Relaxed structures from a DFT study of these cases:
- Zn on Sc's site in Al3Sc (Pm-3m)
- Zn on Al's site in Al3Sc (Pm-3m)

They can include metastable forms and reference structures, such as a clean host or a free molecule. Learned potentials proposed many of the starting structures, and made any amorphous part.

A periodic cell (Al162Sc53Zn), relaxed in r2SCAN:
216
Lattice="12.2612 0 12.2612 0 12.2612 12.2612 -12.2612 0 12.2612" pbc="T T T"
Zn 0 0 0
Al -2.009 0 2.009
Al 2.009 0 2.009
Al 0 2.009 2.009
Sc -4.091 0 4.091
Sc 0 0 4.11
Sc 4.091 0 4.091
Al -2.034 2.034 4.081
Al 2.034 2.034 4.081
Sc 0 4.091 4.091
Al -6.131 0 6.131
Al -2.046 0 6.129
Al 2.046 0 6.129
Al 6.131 0 6.131
Al -4.086 2.044 6.131
Al 0 2.046 6.129
Al 4.086 2.044 6.131
Al -2.044 4.086 6.131
Al 2.044 4.086 6.131
Al 0 6.131 6.131
Sc -8.17 0 8.17
Sc -4.087 0 8.174
Sc 0 0 8.169
Sc 4.087 0 8.174
Sc 8.17 0 8.17
Al -6.131 2.044 8.175
Al -2.045 2.045 8.174
Al 2.045 2.045 8.174
Al 6.131 2.044 8.175
Sc 0 4.087 8.174
Al -2.044 6.131 8.175
Al 2.044 6.131 8.175
Sc 0 8.17 8.17
Al -6.133 0 10.215
Al -2.044 0 10.217
Al 2.044 0 10.217
Al 6.133 0 10.215
Al -8.18 2.034 10.227
Al -4.087 2.045 10.217
Al 0 2.044 10.217
Al 4.087 2.045 10.217
Al 8.18 2.034 10.227
Al -6.131 4.086 10.217
Al -2.045 4.087 10.217
Al 2.045 4.087 10.217
Al 6.131 4.086 10.217
Al -4.086 6.131 10.217
Al 0 6.133 10.215
Al 4.086 6.131 10.217
Al -2.034 8.18 10.227
Al 2.034 8.18 10.227
Al -10.252 0 10.252
Al 10.252 0 10.252
Al 0 10.252 10.252
Sc -8.151 0 12.261
Sc -4.093 0 12.261
Sc 0 0 12.261
Sc 4.093 0 12.261
Sc 8.151 0 12.261
Al -10.252 2.009 12.261
Al -6.133 2.046 12.261
Al -2.044 2.044 12.261
Al 2.044 2.044 12.261
Al 6.133 2.046 12.261
Al 10.252 2.009 12.261
Sc -8.17 4.091 12.261
Sc -4.087 4.087 12.261
Sc 0 4.093 12.261
Sc 4.087 4.087 12.261
Sc 8.17 4.091 12.261
Al -6.131 6.131 12.261
Al -2.046 6.133 12.261
Al 2.046 6.133 12.261
Al 6.131 6.131 12.261
Sc -4.091 8.17 12.261
Sc 0 8.151 12.261
Sc 4.091 8.17 12.261
Al -2.009 10.252 12.261
Al 2.009 10.252 12.261
Al -6.133 0 14.308
Al -2.044 0 14.305
Al 2.044 0 14.305
Al 6.133 0 14.308
Al -8.18 2.034 14.295
Al -4.087 2.045 14.306
Al 0 2.044 14.305
Al 4.087 2.045 14.306
Al 8.18 2.034 14.295
Al -6.131 4.086 14.305
Al -2.045 4.087 14.306
Al 2.045 4.087 14.306
Al 6.131 4.086 14.305
Al -8.175 6.131 14.305
Al -4.086 6.131 14.305
Al 0 6.133 14.308
Al 4.086 6.131 14.305
Al 8.175 6.131 14.305
Al -6.131 8.175 14.305
Al -2.034 8.18 14.295
Al 2.034 8.18 14.295
Al 6.131 8.175 14.305
Al 0 10.252 14.27
Sc -4.087 0 16.348
Sc 4.087 0 16.348
Al -6.131 2.044 16.347
Al -2.045 2.045 16.348
Al 2.045 2.045 16.348
Al 6.131 2.044 16.347
Sc -8.184 4.077 16.338
Sc -4.088 4.088 16.349
Sc 0 4.087 16.348
Sc 4.088 4.088 16.349
Sc 8.184 4.077 16.338
Al -10.217 6.131 16.347
Al -6.131 6.131 16.345
Al -2.044 6.131 16.347
Al 2.044 6.131 16.347
Al 6.131 6.131 16.345
Al 10.217 6.131 16.347
Sc -8.173 8.173 16.349
Sc -4.077 8.184 16.338
Sc 4.077 8.184 16.338
Sc 8.173 8.173 16.349
Al -6.131 10.217 16.347
Al -2.034 10.227 16.342
Al 2.034 10.227 16.342
Al 6.131 10.217 16.347
Sc 0 0 16.354
Sc 0 8.17 16.352
Al -2.046 0 18.394
Al 2.046 0 18.394
Al -4.086 2.044 18.392
Al 0 2.046 18.394
Al 4.086 2.044 18.392
Al -6.131 4.084 18.392
Al -2.044 4.086 18.392
Al 2.044 4.086 18.392
Al 6.131 4.084 18.392
Al -8.177 6.131 18.392
Al -4.084 6.131 18.392
Al 0 6.131 18.392
Al 4.084 6.131 18.392
Al 8.177 6.131 18.392
Al -10.217 8.175 18.392
Al -6.131 8.177 18.392
Al -2.044 8.175 18.392
Al 2.044 8.175 18.392
Al 6.131 8.177 18.392
Al 10.217 8.175 18.392
Al -8.175 10.217 18.392
Al -4.086 10.217 18.392
Al 0 10.215 18.39
Al 4.086 10.217 18.392
Al 8.175 10.217 18.392
Sc 0 0 20.413
Al -2.034 2.034 20.441
Al 2.034 2.034 20.441
Sc -8.173 4.088 20.434
Sc -4.077 4.077 20.446
Sc 0 4.091 20.432
Sc 4.077 4.077 20.446
Sc 8.173 4.088 20.434
Al -6.131 6.131 20.438
Al -2.044 6.131 20.436
Al 2.044 6.131 20.436
Al 6.131 6.131 20.438
Sc -8.184 8.184 20.446
Sc -4.088 8.173 20.434
Sc 0 8.174 20.435
Sc 4.088 8.173 20.434
Sc 8.184 8.184 20.446
Al -6.131 10.217 20.436
Al -2.045 10.217 20.435
Al 2.045 10.217 20.435
Al 6.131 10.217 20.436
Al 0 2.009 22.513
Al -2.034 4.081 22.489
Al 2.034 4.081 22.489
Al -4.086 6.131 22.478
Al 0 6.129 22.476
Al 4.086 6.131 22.478
Al -6.131 8.175 22.478
Al -2.045 8.174 22.478
Al 2.045 8.174 22.478
Al 6.131 8.175 22.478
Al -8.18 10.227 22.489
Al -4.087 10.217 22.478
Al 0 10.217 22.478
Al 4.087 10.217 22.478
Al 8.18 10.227 22.489
Sc 0 4.11 24.522
Al -2.046 6.129 24.522
Al 2.046 6.129 24.522
Sc -4.087 8.174 24.522
Sc 0 8.169 24.522
Sc 4.087 8.174 24.522
Al -6.133 10.215 24.522
Al -2.044 10.217 24.522
Al 2.044 10.217 24.522
Al 6.133 10.215 24.522
Al -2.034 4.081 26.556
Al 2.034 4.081 26.556
Al 0 6.129 26.569
Al -2.045 8.174 26.567
Al 2.045 8.174 26.567
Al -8.18 10.227 26.556
Al -4.087 10.217 26.567
Al 0 10.217 26.566
Al 4.087 10.217 26.567
Al 8.18 10.227 26.556
Sc 0 8.174 28.61
Al -2.045 10.217 28.61
Al 2.045 10.217 28.61
Al 0 10.215 30.655
Al -2.034 10.227 32.703
Al 2.034 10.227 32.703

A periodic cell (Al161Sc54Zn), relaxed in r2SCAN:
216
Lattice="12.2612 0 12.2612 0 12.2612 12.2612 -12.2612 0 12.2612" pbc="T T T"
Al -2.029 0.012 2.044
Al 2.029 0.012 2.044
Zn 0 2.044 2.044
Sc -4.084 0.002 4.085
Sc 4.084 0.002 4.085
Al -2.029 2.044 4.075
Al 2.029 2.044 4.075
Sc 0 4.094 4.094
Al -6.129 0.001 6.13
Al -2.042 0.001 6.13
Al 2.042 0.001 6.13
Al 6.129 0.001 6.13
Al -4.083 2.044 6.128
Al 0 2.044 6.126
Al 4.083 2.044 6.128
Al -2.042 4.086 6.13
Al 2.042 4.086 6.13
Al 0 6.132 6.132
Sc -8.174 0 8.174
Sc -4.087 0 8.174
Sc 0 0 8.174
Sc 4.087 0 8.174
Sc 8.174 0 8.174
Al -6.131 2.044 8.174
Al -2.044 2.044 8.175
Al 2.044 2.044 8.175
Al 6.131 2.044 8.174
Sc -4.087 4.087 8.174
Sc 0 4.087 8.174
Sc 4.087 4.087 8.174
Al -2.044 6.131 8.175
Al 2.044 6.131 8.175
Sc 0 8.174 8.174
Al -10.219 0.001 10.218
Al -6.132 0.001 10.219
Al -2.043 0 10.218
Al 2.043 0 10.218
Al 6.132 0.001 10.219
Al 10.219 0.001 10.218
Al -8.178 2.044 10.22
Al -4.087 2.044 10.218
Al 0 2.044 10.218
Al 4.087 2.044 10.218
Al 8.178 2.044 10.22
Al -6.132 4.086 10.219
Al -2.043 4.087 10.218
Al 2.043 4.087 10.218
Al 6.132 4.086 10.219
Al -4.088 6.13 10.218
Al 0 6.13 10.218
Al 4.088 6.13 10.218
Al -2.044 8.173 10.217
Al 2.044 8.173 10.217
Al 0 10.216 10.216
Sc -8.177 0.002 12.263
Sc -4.087 0 12.261
Sc 0 0 12.261
Sc 4.087 0 12.261
Sc 8.177 0.002 12.263
Al -6.131 2.044 12.262
Al -2.043 2.044 12.261
Al 2.043 2.044 12.261
Al 6.131 2.044 12.262
Sc -8.177 4.085 12.263
Sc -4.087 4.087 12.261
Sc 0 4.087 12.261
Sc 4.087 4.087 12.261
Sc 8.177 4.085 12.263
Al -6.132 6.13 12.262
Al -2.043 6.13 12.261
Al 2.043 6.13 12.261
Al 6.132 6.13 12.262
Sc -4.087 8.174 12.261
Sc 0 8.175 12.262
Sc 4.087 8.174 12.261
Al -2.042 10.218 12.262
Al 2.042 10.218 12.262
Sc 0 12.254 12.254
Al -6.131 0.001 14.305
Al -2.043 0 14.305
Al 2.043 0 14.305
Al 6.131 0.001 14.305
Al -8.167 2.044 14.305
Al -4.087 2.044 14.305
Al 0 2.044 14.305
Al 4.087 2.044 14.305
Al 8.167 2.044 14.305
Al -6.131 4.086 14.305
Al -2.043 4.087 14.305
Al 2.043 4.087 14.305
Al 6.131 4.086 14.305
Al -8.178 6.128 14.305
Al -4.087 6.13 14.305
Al 0 6.131 14.305
Al 4.087 6.13 14.305
Al 8.178 6.128 14.305
Al -6.131 8.174 14.305
Al -2.044 8.173 14.305
Al 2.044 8.173 14.305
Al 6.131 8.174 14.305
Al -4.083 10.22 14.305
Al 0 10.223 14.305
Al 4.083 10.22 14.305
Sc -4.087 0 16.348
Sc 0 0 16.348
Sc 4.087 0 16.348
Al -6.131 2.044 16.348
Al -2.043 2.044 16.348
Al 2.043 2.044 16.348
Al 6.131 2.044 16.348
Sc -8.177 4.085 16.347
Sc -4.087 4.087 16.348
Sc 0 4.087 16.348
Sc 4.087 4.087 16.348
Sc 8.177 4.085 16.347
Al -10.219 6.13 16.347
Al -6.132 6.13 16.347
Al -2.043 6.13 16.348
Al 2.043 6.13 16.348
Al 6.132 6.13 16.347
Al 10.219 6.13 16.347
Sc -8.174 8.174 16.348
Sc -4.087 8.174 16.348
Sc 0 8.175 16.348
Sc 4.087 8.174 16.348
Sc 8.174 8.174 16.348
Al -6.129 10.219 16.347
Al -2.042 10.218 16.347
Al 2.042 10.218 16.347
Al 6.129 10.219 16.347
Sc 0 12.254 16.355
Al -2.043 0 18.392
Al 2.043 0 18.392
Al -4.087 2.044 18.392
Al 0 2.044 18.392
Al 4.087 2.044 18.392
Al -6.132 4.086 18.391
Al -2.043 4.087 18.392
Al 2.043 4.087 18.392
Al 6.132 4.086 18.391
Al -8.174 6.13 18.391
Al -4.088 6.13 18.391
Al 0 6.13 18.392
Al 4.088 6.13 18.391
Al 8.174 6.13 18.391
Al -10.217 8.175 18.392
Al -6.131 8.174 18.391
Al -2.044 8.173 18.392
Al 2.044 8.173 18.392
Al 6.131 8.174 18.391
Al 10.217 8.175 18.392
Al -8.174 10.218 18.391
Al -4.087 10.218 18.391
Al 0 10.216 18.393
Al 4.087 10.218 18.391
Al 8.174 10.218 18.391
Sc 0 0 20.436
Al -2.044 2.044 20.435
Al 2.044 2.044 20.435
Sc -4.087 4.087 20.435
Sc 0 4.087 20.436
Sc 4.087 4.087 20.435
Al -6.131 6.13 20.435
Al -2.044 6.131 20.435
Al 2.044 6.131 20.435
Al 6.131 6.13 20.435
Sc -8.172 8.174 20.435
Sc -4.089 8.174 20.435
Sc 0 8.174 20.435
Sc 4.089 8.174 20.435
Sc 8.172 8.174 20.435
Al -10.217 10.217 20.435
Al -6.131 10.219 20.435
Al -2.044 10.217 20.436
Al 2.044 10.217 20.436
Al 6.131 10.219 20.435
Al 10.217 10.217 20.435
Al 0 2.044 22.484
Al -2.042 4.086 22.479
Al 2.042 4.086 22.479
Al -4.087 6.13 22.48
Al 0 6.132 22.477
Al 4.087 6.13 22.48
Al -6.131 8.174 22.48
Al -2.044 8.175 22.479
Al 2.044 8.175 22.479
Al 6.131 8.174 22.48
Al -8.174 10.218 22.48
Al -4.088 10.218 22.479
Al 0 10.218 22.479
Al 4.088 10.218 22.479
Al 8.174 10.218 22.48
Al -2.029 2.044 24.534
Al 2.029 2.044 24.534
Sc 0 4.094 24.515
Al -2.042 6.13 24.523
Al 2.042 6.13 24.523
Sc -4.087 8.174 24.523
Sc 0 8.174 24.523
Sc 4.087 8.174 24.523
Al -6.132 10.219 24.524
Al -2.043 10.218 24.522
Al 2.043 10.218 24.522
Al 6.132 10.219 24.524
Al -2.029 4.075 26.566
Al 2.029 4.075 26.566
Al 0 6.126 26.566
Al -2.044 8.175 26.566
Al 2.044 8.175 26.566
Al -4.087 10.218 26.566
Al 0 10.218 26.566
Al 4.087 10.218 26.566
Sc 0 8.174 28.609
Al -2.043 10.218 28.61
Al 2.043 10.218 28.61
Al 0 10.218 30.653
